Relaxed crystal structures

SrLuScO4 (Cmc21), relaxed in r2SCAN:
{"group": "Cmc2_1", "cell": {"a": 3.239, "b": 10.676, "c": 10.783}, "sites": [["Sr", "4a", 0, 0.1122, 0], ["Lu", "4a", 0, 0.3656, 0.1817], ["Sc", "4a", 0, 0.3661, 0.8246], ["O", "4a", 0, -0.0002, 0.7556], ["O", "4a", 0, 0.2571, 0.3604], ["O", "4a", 0, 0.2702, 0.6482], ["O", "4a", 0, 0.4422, 0.997]]}

LuZnGaO4 (P2/m), relaxed in r2SCAN:
{"group": "P2/m", "cell": {"a": 5.892, "b": 3.372, "c": 8.65, "beta": 103.59}, "sites": [["Lu", "1a", 0, 0, 0], ["Lu", "1e", 0.5, 0.5, 0], ["Ga", "2m", 0.2098, 0, 0.6389], ["Zn", "2n", 0.7144, 0.5, 0.6468], ["O", "2m", 0.2887, 0, 0.8676], ["O", "2n", 0.7893, 0.5, 0.88], ["O", "2m", 0.1205, 0, 0.3921], ["O", "2n", 0.6404, 0.5, 0.3815]]}

Lu3InGe4O14 (R-3m), relaxed in r2SCAN:
{"group": "R-3m", "cell": {"a": 6.947, "c": 16.89}, "sites": [["Ge", "3a", 0, 0, 0], ["Ge", "9d", 0.5, 0, 0.5], ["In", "3b", 0, 0, 0.5], ["Lu", "9e", 0.5, 0, 0], ["O", "6c", 0, 0, 0.3783], ["O", "18h", 0.8642, 0.1358, 0.0569], ["O", "18h", 0.1343, 0.8657, 0.1931]]}

Lu2InGa3O9 (P63cm), relaxed in r2SCAN:
{"group": "P6_3cm", "cell": {"a": 5.906, "c": 11.625}, "sites": [["In", "2a", 0, 0, 0.27], ["Lu", "4b", "1/3", "2/3", 0.2304], ["Ga", "6c", 0.3312, 0, -0.0027], ["O", "6c", 0.3034, 0, 0.161], ["O", "6c", 0.6444, 0, 0.3356], ["O", "2a", 0, 0, 0.475], ["O", "4b", "1/3", "2/3", 0.0173]]}

LuInGa2O6 (Cm), relaxed in r2SCAN:
{"group": "Cm", "cell": {"a": 13.065, "b": 3.261, "c": 6.058, "beta": 101.59}, "sites": [["Ga", "2a", 0.088, 0, 0.795], ["Ga", "2a", 0.9053, 0, 0.2113], ["Lu", "2a", 0.649, 0, 0.3152], ["In", "2a", 0.3457, 0, 0.6941], ["O", "2a", 0.1535, 0, 0.0901], ["O", "2a", 0.8411, 0, 0.914], ["O", "2a", 0.1705, 0, 0.5793], ["O", "2a", 0.8274, 0, 0.4372], ["O", "2a", 0.5146, 0, 0.7486], ["O", "2a", 0.478, 0, 0.2536]]}

LuInGa2O6 (P-1), relaxed in r2SCAN:
{"group": "P-1", "cell": {"a": 6.737, "b": 6.504, "c": 6.072, "alpha": 90, "beta": 101.23, "gamma": 103.92}, "sites": [["Ga", "2i", 0.1804, 0.048, 0.7899], ["Ga", "2i", 0.1834, 0.543, 0.7909], ["Lu", "2i", 0.6943, 0.1737, 0.6937], ["In", "2i", 0.6964, 0.6733, 0.6886], ["O", "2i", 0.3138, 0.0827, 0.0848], ["O", "2i", 0.3113, 0.5737, 0.0859], ["O", "2i", 0.3411, 0.0887, 0.5697], ["O", "2i", 0.3463, 0.583, 0.5729], ["O", "2i", 0.0335, 0.2591, 0.7443], ["O", "2i", 0.0366, 0.7588, 0.7488]]}

Lu3In2Ga7O18 (Cm), relaxed in r2SCAN:
{"group": "Cm", "cell": {"a": 12.971, "b": 9.683, "c": 6.008, "beta": 102.09}, "sites": [["Ga", "2a", 0.0914, 0, 0.7918], ["Ga", "4b", 0.0956, 0.341, 0.7987], ["Ga", "2a", 0.9065, 0, 0.2124], ["Ga", "4b", 0.9167, 0.3327, 0.2221], ["Ga", "2a", 0.655, 0, 0.3183], ["Lu", "4b", 0.6558, 0.3291, 0.3068], ["Lu", "2a", 0.3463, 0, 0.7097], ["In", "4b", 0.3495, 0.3341, 0.6908], ["O", "2a", 0.1635, 0, 0.0863], ["O", "4b", 0.1576, 0.3512, 0.1031], ["O", "2a", 0.8471, 0, 0.911], ["O", "4b", 0.8422, 0.3273, 0.9281], ["O", "2a", 0.1717, 0, 0.5719], ["O", "4b", 0.1724, 0.3458, 0.5683], ["O", "2a", 0.8225, 0, 0.4277], ["O", "4b", 0.833, 0.3327, 0.4384], ["O", "2a", 0.5149, 0, 0.7492], ["O", "4b", 0.5217, 0.3287, 0.7611], ["O", "2a", 0.4945, 0, 0.261], ["O", "4b", 0.4853, 0.337, 0.2651]]}

Lu3In2Ga7O18 (Cm), relaxed in r2SCAN:
{"group": "Cm", "cell": {"a": 12.934, "b": 3.229, "c": 18.11, "beta": 102.03}, "sites": [["Ga", "2a", 0.09, 0, 0.265], ["Ga", "2a", 0.0974, 0, 0.6012], ["Ga", "2a", 0.1017, 0, 0.9375], ["Ga", "2a", 0.9169, 0, 0.0777], ["Ga", "2a", 0.9072, 0, 0.4004], ["Ga", "2a", 0.913, 0, 0.7392], ["Lu", "2a", 0.6648, 0, 0.1115], ["Lu", "2a", 0.6529, 0, 0.4393], ["Lu", "2a", 0.6593, 0, 0.7756], ["Ga", "2a", 0.3545, 0, 0.235], ["In", "2a", 0.3531, 0, 0.5649], ["In", "2a", 0.3575, 0, 0.9036], ["O", "2a", 0.1705, 0, 0.0359], ["O", "2a", 0.1588, 0, 0.3635], ["O", "2a", 0.1651, 0, 0.6997], ["O", "2a", 0.8521, 0, 0.2981], ["O", "2a", 0.8482, 0, 0.6392], ["O", "2a", 0.8518, 0, 0.9777], ["O", "2a", 0.1865, 0, 0.2009], ["O", "2a", 0.1772, 0, 0.5276], ["O", "2a", 0.1817, 0, 0.864], ["O", "2a", 0.8423, 0, 0.1557], ["O", "2a", 0.8327, 0, 0.478], ["O", "2a", 0.8387, 0, 0.8168], ["O", "2a", 0.512, 0, 0.2497], ["O", "2a", 0.5227, 0, 0.5843], ["O", "2a", 0.527, 0, 0.9216], ["O", "2a", 0.4922, 0, 0.09], ["O", "2a", 0.4809, 0, 0.4166], ["O", "2a", 0.4874, 0, 0.7535]]}

LuInGa2O6 (P-1), relaxed in r2SCAN:
{"group": "P-1", "cell": {"a": 6.734, "b": 6.505, "c": 6.892, "alpha": 61.81, "beta": 106.63, "gamma": 103.99}, "sites": [["Ga", "2i", 0.1815, 0.6501, 0.7899], ["Ga", "2i", 0.1839, 0.15, 0.7924], ["Lu", "2i", 0.6974, 0.8287, 0.691], ["In", "2i", 0.6945, 0.3299, 0.6895], ["O", "2i", 0.3136, 0.0322, 0.0875], ["O", "2i", 0.3116, 0.5375, 0.0851], ["O", "2i", 0.3427, 0.7957, 0.5705], ["O", "2i", 0.3456, 0.3047, 0.5734], ["O", "2i", 0.0382, 0.8883, 0.7434], ["O", "2i", 0.0334, 0.3828, 0.75]]}

LuInGa2O6 (Ibca), relaxed in r2SCAN:
{"group": "Ibca", "cell": {"a": 12.396, "b": 12.307, "c": 12.226}, "sites": [["In", "8a", 0, 0, 0], ["Ga", "8b", 0.25, 0.25, 0.25], ["Lu", "8c", 0.1266, 0, 0.25], ["Lu", "8d", 0.25, 0.1286, 0], ["In", "8e", 0, 0.25, 0.1279], ["Ga", "8c", 0.372, 0, 0.25], ["Ga", "8d", 0.25, 0.3748, 0], ["Ga", "8e", 0, 0.25, 0.3735], ["O", "16f", 0.9721, 0.0628, 0.1586], ["O", "16f", 0.158, 0.9737, 0.0633], ["O", "16f", 0.0634, 0.1611, 0.9765], ["O", "16f", 0.302, 0.2223, 0.3989], ["O", "16f", 0.4019, 0.3057, 0.2256], ["O", "16f", 0.2236, 0.4, 0.3067]]}

LuInGa2O6 (P31m), relaxed in r2SCAN:
{"group": "P31m", "cell": {"a": 5.86, "c": 11.746}, "sites": [["In", "1a", 0, 0, 0.269], ["Lu", "2b", "1/3", "2/3", 0.2325], ["Lu", "1a", 0, 0, 0.7711], ["In", "2b", "1/3", "2/3", 0.7365], ["Ga", "3c", 0.3342, 0, 0.9982], ["Ga", "3c", 0.6655, 0, 0.4975], ["O", "3c", 0.3045, 0, 0.1596], ["O", "3c", 0.6829, 0, 0.6619], ["O", "3c", 0.6508, 0, 0.3348], ["O", "3c", 0.3631, 0, 0.8366], ["O", "1a", 0, 0, 0.4827], ["O", "1a", 0, 0, 0.9719], ["O", "2b", "1/3", "2/3", 0.0168], ["O", "2b", "1/3", "2/3", 0.508]]}

LuInGa2O6 (Pna21), relaxed in r2SCAN:
{"group": "Pna2_1", "cell": {"a": 5.366, "b": 8.827, "c": 10.049}, "sites": [["In", "4a", 0.7008, 0.8424, 0.002], ["Ga", "4a", 0.2457, 0.3641, 0.7648], ["Ga", "4a", 0.8643, 0.6528, 0.7086], ["Lu", "4a", 0.6897, 0.4181, -0.0188], ["O", "4a", 0.3608, 0.8569, 0.8891], ["O", "4a", 0.021, 0.4879, 0.6343], ["O", "4a", 0.5666, 0.6992, 0.6282], ["O", "4a", 0.5508, 0.6506, 0.1087], ["O", "4a", 0.9649, 0.2903, 0.8573], ["O", "4a", 0.3806, 0.5121, 0.8717]]}
